Relaxed structures from a DFT study of Li on Ga's site next to interstitial Li in Ga2O3 (C2/m)

They can include metastable forms and reference structures, such as a clean host or a free molecule. Learned potentials proposed many of the starting structures, and made any amorphous part.

A periodic cell (Ga67Li2O102, charge -1), relaxed in HSE06:
171
Lattice="-3.3664 -4.563 -11.2802 -1.3865 -12.168 5.6401 -10.8923 6.084 -5.6401" pbc="T T T"
Ga -13.556 1.526 -15.256
O -13.105 -4.575 -13.506
O -13.094 -1.525 -13.489
O -13.086 1.512 -13.481
Ga -10.201 -3.041 -12.946
Ga -10.207 -0.003 -12.946
O -9.222 -1.522 -12.652
O -9.225 -4.567 -12.645
Ga -13.461 -6.087 -12.324
Ga -13.44 -3.056 -12.344
Ga -13.441 -0.006 -12.333
O -11.554 -6.09 -11.651
O -11.56 -3.049 -11.659
O -5.414 -4.586 -11.636
O -11.554 -0.003 -11.643
O -13.581 -7.629 -10.929
O -7.47 -6.091 -10.908
O -13.588 -4.553 -10.938
O -7.482 -3.056 -10.902
O -13.618 -1.516 -10.918
Ga -11.706 -10.655 -10.237
Ga -11.712 -7.613 -10.242
Ga -5.567 -6.064 -10.233
Ga -11.718 -4.573 -10.247
Ga -5.565 -2.971 -10.205
Ga -11.768 -1.544 -10.242
Ga -11.764 1.542 -10.228
O -9.803 -7.613 -9.919
O -3.647 -6.082 -9.907
O -9.812 -4.577 -9.906
O -9.877 -1.584 -9.917
O -9.874 1.58 -9.913
Ga -9.024 -0.003 -9.735
Ga -8.818 -9.135 -9.612
Ga -8.817 -6.095 -9.619
Ga -8.815 -3.06 -9.62
O -12.051 -12.175 -9.082
O -12.042 -9.134 -9.076
O -5.9 -7.596 -9.075
O -12.058 -6.092 -9.079
O -5.894 -4.558 -9.077
O -12.085 -3.061 -9.075
O -12.044 -0.002 -9.078
Li -6.774 0.001 -9.076
O -12.083 3.059 -9.059
O -5.951 -1.598 -8.978
O -8.364 -0.002 -7.958
O -8.34 -12.17 -7.827
O -8.387 -9.13 -7.841
O -8.366 -6.088 -7.844
O -8.388 -3.053 -7.843
Ga -5.464 -13.707 -7.29
Ga -5.465 -10.628 -7.295
Ga -11.589 -9.131 -7.296
Ga -5.456 -7.603 -7.293
Ga -11.601 -6.087 -7.303
Ga -5.448 -4.563 -7.306
Ga -11.593 -3.041 -7.308
Ga -5.39 -1.547 -7.272
Ga -11.6 0 -7.299
Ga -11.589 3.042 -7.294
O -4.483 -12.167 -7.018
O -10.61 -10.651 -7.01
O -4.449 -9.115 -7.026
O -10.614 -7.603 -7.004
O -4.458 -6.084 -7.011
O -10.614 -4.565 -7.011
O -4.428 -3.073 -6.958
O -10.599 -1.517 -7.03
O -10.597 1.516 -7.027
O -10.604 4.563 -7.005
Ga -8.687 -7.621 -6.682
Ga -8.698 -4.572 -6.681
Ga -2.527 -3.044 -6.684
Ga -8.679 -1.521 -6.716
Ga -8.676 1.518 -6.714
Ga -8.672 -13.668 -6.625
Ga -8.673 -10.671 -6.629
O -6.806 -13.795 -6.042
O -6.808 -10.54 -6.047
O -12.941 -9.121 -5.997
O -6.801 -7.58 -6.009
O -12.933 -6.077 -5.991
O -6.798 -4.555 -6.013
O -6.794 -1.513 -6.012
O -6.79 1.511 -6.011
O -8.966 -12.169 -5.259
O -8.868 -9.112 -5.267
O -8.858 -6.078 -5.275
O -2.718 -4.567 -5.265
O -8.852 -3.04 -5.281
O -2.706 -1.515 -5.257
O -8.849 0 -5.325
O -8.844 3.037 -5.281
Li -6.6 -12.167 -4.955
Ga -6.953 -9.197 -4.57
Ga -13.106 -7.594 -4.58
Ga -6.959 -6.1 -4.605
Ga -6.965 -3.042 -4.602
Ga -6.949 -0.001 -4.611
Ga -6.956 3.035 -4.599
O -5.026 -9.133 -4.254
O -11.194 -7.594 -4.259
O -5.044 -6.079 -4.27
O -11.181 -4.558 -4.27
O -5.052 -3.032 -4.259
O -11.172 -1.515 -4.288
O -5.045 0.001 -4.259
O -11.17 1.525 -4.285
O -5.022 -15.202 -4.25
O -4.932 -12.165 -4.233
Ga -4.027 -13.677 -3.964
Ga -4.025 -10.654 -3.961
Ga -10.197 -9.112 -3.98
Ga -4.068 -7.605 -3.97
Ga -10.198 -6.079 -3.977
Ga -4.07 -4.556 -3.974
Ga -10.194 -3.037 -3.982
Ga -4.052 -1.516 -3.968
Ga -10.184 0.003 -4.003
Ga -10.186 3.045 -3.983
O -7.279 -7.608 -3.443
O -7.294 -4.566 -3.445
O -7.306 -1.517 -3.446
O -7.303 1.512 -3.443
O -7.339 -10.567 -3.34
O -3.567 -13.699 -2.179
O -3.569 -10.624 -2.174
O -9.767 -9.12 -2.203
O -3.583 -7.585 -2.199
O -9.73 -6.087 -2.205
O -3.604 -4.554 -2.2
O -9.737 -3.04 -2.21
O -3.607 -1.517 -2.192
O -3.628 1.522 -2.191
Ga -6.833 -7.602 -1.67
Ga -6.836 -4.563 -1.67
Ga -6.846 -1.519 -1.669
Ga -6.773 -10.613 -1.633
O -5.846 -6.079 -1.374
O -11.974 -4.573 -1.377
O -5.856 -3.039 -1.377
O -5.827 -12.165 -1.325
O -5.812 -9.088 -1.321
Ga -3.92 -12.161 -1.044
Ga -3.909 -9.107 -1.029
Ga -10.076 -7.603 -1.04
Ga -3.937 -6.074 -1.035
Ga -10.07 -4.563 -1.046
Ga -3.94 -3.033 -1.037
Ga -3.934 0.014 -1.032
O -2.03 -9.108 -0.357
O -8.18 -7.614 -0.373
O -2.042 -6.072 -0.364
O -8.175 -4.577 -0.371
O -2.042 -3.046 -0.36
O -4.088 -10.637 0.387
O -4.086 -7.591 0.383
O -10.23 -6.093 0.365
O -4.102 -4.558 0.37
Ga -2.202 -4.551 1.048
Ga -2.206 -10.641 1.058
Ga -2.199 -7.596 1.058
O -6.432 -9.128 1.378
O -6.428 -6.098 1.364
Ga -5.439 -10.646 1.678
Ga -5.436 -7.612 1.682
O -2.542 -12.159 2.22
O -2.526 -9.119 2.205
O -2.525 -6.07 2.198
Ga -2.092 -12.167 3.999

A periodic cell (Ga67Li2O102, charge -1), relaxed in DD-r2SCAN (26.5% exact exchange):
171
Lattice="-3.3153 -4.5262 -11.2031 -1.3831 -12.0698 5.6015 -10.7797 6.0349 -5.6015" pbc="T T T"
Ga -13.396 1.512 -15.152
O -12.946 -4.539 -13.414
O -12.937 -1.513 -13.397
O -12.93 1.498 -13.39
Ga -10.085 -3.018 -12.858
Ga -10.091 -0.004 -12.86
O -9.114 -4.532 -12.563
O -9.109 -1.511 -12.569
Ga -13.289 -3.033 -12.259
Ga -13.308 -6.039 -12.24
Ga -13.29 -0.007 -12.248
O -11.421 -6.042 -11.569
O -5.34 -4.549 -11.554
O -11.427 -3.025 -11.576
O -11.419 -0.004 -11.56
O -13.437 -7.568 -10.858
O -13.444 -4.517 -10.866
O -7.382 -6.043 -10.839
O -7.394 -3.034 -10.834
O -13.472 -1.504 -10.848
Ga -11.578 -10.57 -10.169
Ga -11.586 -7.553 -10.172
Ga -5.498 -6.018 -10.165
Ga -11.591 -4.537 -10.178
Ga -11.639 -1.533 -10.173
Ga -11.635 1.528 -10.16
Ga -5.495 -2.951 -10.14
O -9.695 -7.553 -9.849
O -3.597 -6.035 -9.837
O -9.703 -4.542 -9.836
O -9.766 -1.574 -9.847
O -9.763 1.568 -9.843
Ga -8.918 -0.004 -9.669
Ga -8.711 -6.047 -9.554
Ga -8.708 -3.037 -9.555
Ga -8.712 -9.063 -9.548
O -11.928 -12.078 -9.021
O -11.919 -9.062 -9.014
O -5.836 -7.537 -9.013
O -11.936 -6.044 -9.018
O -5.831 -4.524 -9.016
O -11.961 -3.037 -9.013
O -11.92 -0.003 -9.016
Li -6.695 0 -9.009
O -11.959 3.033 -8.998
O -5.885 -1.592 -8.918
O -8.269 -0.003 -7.903
O -8.241 -12.073 -7.774
O -8.287 -9.057 -7.79
O -8.265 -6.04 -7.791
O -8.287 -3.03 -7.79
Ga -11.483 -6.038 -7.254
Ga -5.388 -4.528 -7.258
Ga -11.474 -3.018 -7.259
Ga -5.402 -13.595 -7.241
Ga -5.402 -10.545 -7.245
Ga -11.47 -9.058 -7.247
Ga -5.395 -7.543 -7.245
Ga -5.327 -1.536 -7.222
Ga -11.482 0 -7.25
Ga -11.471 3.018 -7.245
O -4.421 -12.07 -6.976
O -10.493 -10.567 -6.964
O -4.391 -9.043 -6.982
O -10.498 -7.542 -6.96
O -4.401 -6.036 -6.967
O -10.499 -4.53 -6.967
O -10.485 -1.505 -6.985
O -10.483 1.504 -6.981
O -10.489 4.527 -6.96
O -4.371 -3.051 -6.915
Ga -8.584 -1.511 -6.67
Ga -8.581 1.506 -6.669
Ga -8.576 -13.559 -6.581
Ga -8.577 -10.586 -6.584
Ga -8.591 -7.56 -6.637
Ga -8.601 -4.537 -6.636
Ga -2.489 -3.021 -6.64
O -6.728 -13.687 -5.999
O -6.73 -10.454 -6.005
O -12.804 -9.048 -5.953
O -6.723 -7.52 -5.965
O -6.72 -4.519 -5.969
O -6.716 -1.501 -5.97
O -6.712 1.498 -5.97
O -12.797 -6.029 -5.948
O -8.757 0 -5.292
O -8.869 -12.072 -5.223
O -8.776 -9.038 -5.237
O -8.766 -6.029 -5.244
O -2.685 -4.532 -5.234
O -8.76 -3.015 -5.249
O -2.672 -1.504 -5.227
O -8.753 3.011 -5.249
Li -6.549 -12.069 -4.911
Ga -12.974 -7.533 -4.55
Ga -6.886 -6.051 -4.574
Ga -6.892 -3.018 -4.573
Ga -6.877 -0.002 -4.581
Ga -6.883 3.009 -4.57
Ga -6.879 -9.12 -4.543
O -11.06 -1.503 -4.257
O -11.058 1.511 -4.253
O -4.969 -15.084 -4.22
O -4.883 -12.067 -4.205
O -4.973 -9.057 -4.224
O -11.082 -7.533 -4.228
O -4.99 -6.03 -4.239
O -11.069 -4.521 -4.239
O -4.998 -3.007 -4.229
O -4.991 0 -4.23
Ga -10.087 -9.039 -3.952
Ga -10.084 -3.013 -3.955
Ga -10.074 0.002 -3.975
Ga -10.077 3.019 -3.956
Ga -3.981 -13.569 -3.94
Ga -3.978 -10.567 -3.937
Ga -4.016 -7.543 -3.944
Ga -10.088 -6.03 -3.95
Ga -4.019 -4.519 -3.948
Ga -4 -1.504 -3.942
O -7.213 -7.545 -3.42
O -7.226 -4.529 -3.422
O -7.238 -1.505 -3.423
O -7.234 1.499 -3.42
O -7.27 -10.476 -3.317
O -3.523 -13.589 -2.168
O -3.524 -10.539 -2.163
O -9.663 -9.046 -2.189
O -3.535 -7.524 -2.186
O -9.625 -6.038 -2.191
O -3.557 -4.519 -2.187
O -9.63 -3.016 -2.196
O -3.56 -1.505 -2.179
O -3.582 1.508 -2.179
Ga -6.771 -7.541 -1.661
Ga -6.773 -4.527 -1.66
Ga -6.784 -1.508 -1.659
Ga -6.707 -10.528 -1.622
O -5.786 -6.031 -1.368
O -11.854 -4.536 -1.372
O -5.795 -3.015 -1.372
O -5.766 -12.068 -1.319
O -5.751 -9.014 -1.317
Ga -3.877 -12.063 -1.04
Ga -3.867 -9.034 -1.024
Ga -9.977 -7.542 -1.034
Ga -3.895 -6.026 -1.028
Ga -9.97 -4.527 -1.039
Ga -3.898 -3.01 -1.03
Ga -3.894 0.012 -1.026
O -2.006 -9.036 -0.351
O -8.099 -7.553 -0.367
O -2.019 -6.024 -0.358
O -8.093 -4.541 -0.365
O -2.019 -3.022 -0.355
O -4.051 -10.551 0.378
O -4.049 -7.53 0.376
O -10.135 -6.045 0.358
O -4.065 -4.523 0.362
Ga -2.187 -10.555 1.05
Ga -2.183 -4.516 1.04
Ga -2.18 -7.535 1.05
O -6.375 -9.055 1.368
O -6.371 -6.05 1.356
Ga -5.385 -10.561 1.664
Ga -5.381 -7.552 1.67
O -2.529 -12.061 2.203
O -2.513 -9.046 2.19
O -2.512 -6.023 2.184
Ga -2.083 -12.068 3.97

A periodic cell (Ga67Li2O102, charge -1), relaxed in r2SCAN:
171
Lattice="-3.3555 -4.5596 -11.2827 -1.3864 -12.1589 5.6413 -10.8701 6.0794 -5.6413" pbc="T T T"
Ga -13.518 1.524 -15.258
O -13.055 -4.573 -13.51
O -13.046 -1.524 -13.492
O -13.038 1.51 -13.485
Ga -10.18 -3.039 -12.953
Ga -10.186 -0.004 -12.953
O -9.2 -4.564 -12.654
O -9.195 -1.522 -12.66
Ga -13.427 -6.084 -12.329
Ga -13.408 -3.055 -12.348
Ga -13.409 -0.007 -12.337
O -11.529 -3.048 -11.657
O -11.523 -6.086 -11.649
O -5.395 -4.58 -11.633
O -11.522 -0.004 -11.64
O -13.555 -7.624 -10.938
O -7.454 -6.086 -10.918
O -13.562 -4.551 -10.947
O -7.464 -3.054 -10.912
O -13.591 -1.516 -10.928
Ga -11.693 -4.571 -10.25
Ga -11.68 -10.648 -10.24
Ga -11.687 -7.609 -10.244
Ga -5.554 -6.062 -10.235
Ga -5.548 -2.973 -10.211
Ga -11.743 -1.544 -10.245
Ga -11.74 1.54 -10.231
O -9.782 -7.609 -9.917
O -3.637 -6.079 -9.905
O -9.79 -4.575 -9.904
O -9.856 -1.588 -9.916
O -9.853 1.581 -9.911
Ga -9.005 -0.004 -9.741
Ga -8.792 -9.13 -9.613
Ga -8.791 -6.092 -9.619
Ga -8.788 -3.061 -9.621
O -12.041 -12.168 -9.086
O -12.032 -9.129 -9.079
O -5.902 -7.592 -9.077
O -12.049 -6.089 -9.083
O -5.896 -4.556 -9.08
O -12.075 -3.06 -9.078
O -12.033 -0.003 -9.081
Li -6.766 0 -9.066
O -12.074 3.056 -9.063
O -5.942 -1.598 -8.986
O -8.343 -0.003 -7.96
O -8.305 -12.162 -7.828
O -8.352 -9.124 -7.844
O -8.329 -6.085 -7.846
O -8.352 -3.053 -7.846
Ga -5.455 -13.696 -7.294
Ga -5.455 -10.623 -7.298
Ga -11.568 -9.126 -7.301
Ga -5.446 -7.6 -7.298
Ga -11.581 -6.084 -7.309
Ga -5.439 -4.561 -7.312
Ga -11.573 -3.041 -7.314
Ga -5.377 -1.549 -7.279
Ga -11.58 -0.001 -7.304
Ga -11.57 3.041 -7.299
O -4.466 -12.159 -7.028
O -10.583 -10.645 -7.016
O -4.434 -9.111 -7.034
O -10.588 -7.598 -7.012
O -4.444 -6.081 -7.018
O -10.59 -4.564 -7.019
O -4.414 -3.074 -6.965
O -10.577 -1.517 -7.036
O -10.575 1.515 -7.032
O -10.58 4.56 -7.012
Ga -8.666 -7.616 -6.685
Ga -8.677 -4.57 -6.684
Ga -2.517 -3.043 -6.688
Ga -8.661 -1.522 -6.719
Ga -8.658 1.517 -6.718
Ga -8.65 -13.659 -6.628
Ga -8.651 -10.664 -6.631
O -6.787 -13.782 -6.037
O -6.789 -10.537 -6.043
O -12.91 -9.115 -5.993
O -6.782 -7.579 -6.004
O -12.902 -6.073 -5.987
O -6.779 -4.553 -6.009
O -6.775 -1.513 -6.012
O -6.771 1.509 -6.012
O -8.941 -12.161 -5.259
O -8.85 -9.107 -5.275
O -8.841 -6.075 -5.283
O -2.714 -4.566 -5.274
O -8.836 -3.038 -5.289
O -2.701 -1.515 -5.267
O -8.832 0 -5.332
O -8.828 3.033 -5.289
Li -6.603 -12.158 -4.943
Ga -6.936 -9.187 -4.574
Ga -13.08 -7.589 -4.581
Ga -6.945 -6.095 -4.605
Ga -6.95 -3.039 -4.605
Ga -6.935 -0.002 -4.614
Ga -6.942 3.031 -4.602
O -5.015 -9.125 -4.252
O -11.173 -7.589 -4.256
O -5.034 -6.075 -4.267
O -11.16 -4.555 -4.268
O -5.042 -3.03 -4.256
O -11.151 -1.514 -4.285
O -5.035 0 -4.257
O -11.15 1.523 -4.281
O -5.011 -15.194 -4.248
O -4.927 -12.156 -4.231
Ga -4.015 -13.667 -3.965
Ga -4.012 -10.647 -3.962
Ga -10.169 -9.105 -3.979
Ga -4.052 -7.599 -3.969
Ga -10.172 -6.074 -3.976
Ga -4.056 -4.553 -3.973
Ga -10.167 -3.035 -3.981
Ga -4.036 -1.515 -3.968
Ga -10.157 0.003 -4.001
Ga -10.16 3.042 -3.982
O -7.281 -7.601 -3.445
O -7.295 -4.562 -3.447
O -7.307 -1.516 -3.449
O -7.303 1.51 -3.446
O -7.33 -10.559 -3.346
O -3.543 -13.689 -2.182
O -3.544 -10.616 -2.177
O -9.731 -9.113 -2.204
O -3.556 -7.579 -2.2
O -9.693 -6.083 -2.206
O -3.577 -4.552 -2.202
O -9.698 -3.039 -2.211
O -3.58 -1.516 -2.194
O -3.603 1.52 -2.193
Ga -6.825 -7.596 -1.674
Ga -6.827 -4.559 -1.674
Ga -6.838 -1.518 -1.674
Ga -6.76 -10.605 -1.639
O -5.832 -6.074 -1.38
O -11.947 -4.569 -1.384
O -5.841 -3.037 -1.384
O -5.813 -12.157 -1.33
O -5.796 -9.08 -1.327
Ga -3.91 -12.152 -1.047
Ga -3.898 -9.101 -1.031
Ga -10.056 -7.597 -1.042
Ga -3.927 -6.07 -1.036
Ga -10.048 -4.561 -1.048
Ga -3.93 -3.032 -1.039
Ga -3.925 0.013 -1.035
O -2.022 -9.103 -0.351
O -8.161 -7.609 -0.368
O -2.035 -6.068 -0.358
O -8.155 -4.575 -0.365
O -2.035 -3.043 -0.354
O -4.083 -10.629 0.379
O -4.081 -7.585 0.377
O -10.213 -6.09 0.358
O -4.097 -4.555 0.363
Ga -2.199 -4.549 1.049
Ga -2.202 -10.633 1.058
Ga -2.195 -7.59 1.059
O -6.422 -9.122 1.381
O -6.418 -6.095 1.368
Ga -5.424 -10.639 1.679
Ga -5.42 -7.608 1.685
O -2.555 -12.15 2.219
O -2.539 -9.113 2.205
O -2.538 -6.067 2.199
Ga -2.094 -12.156 3.996
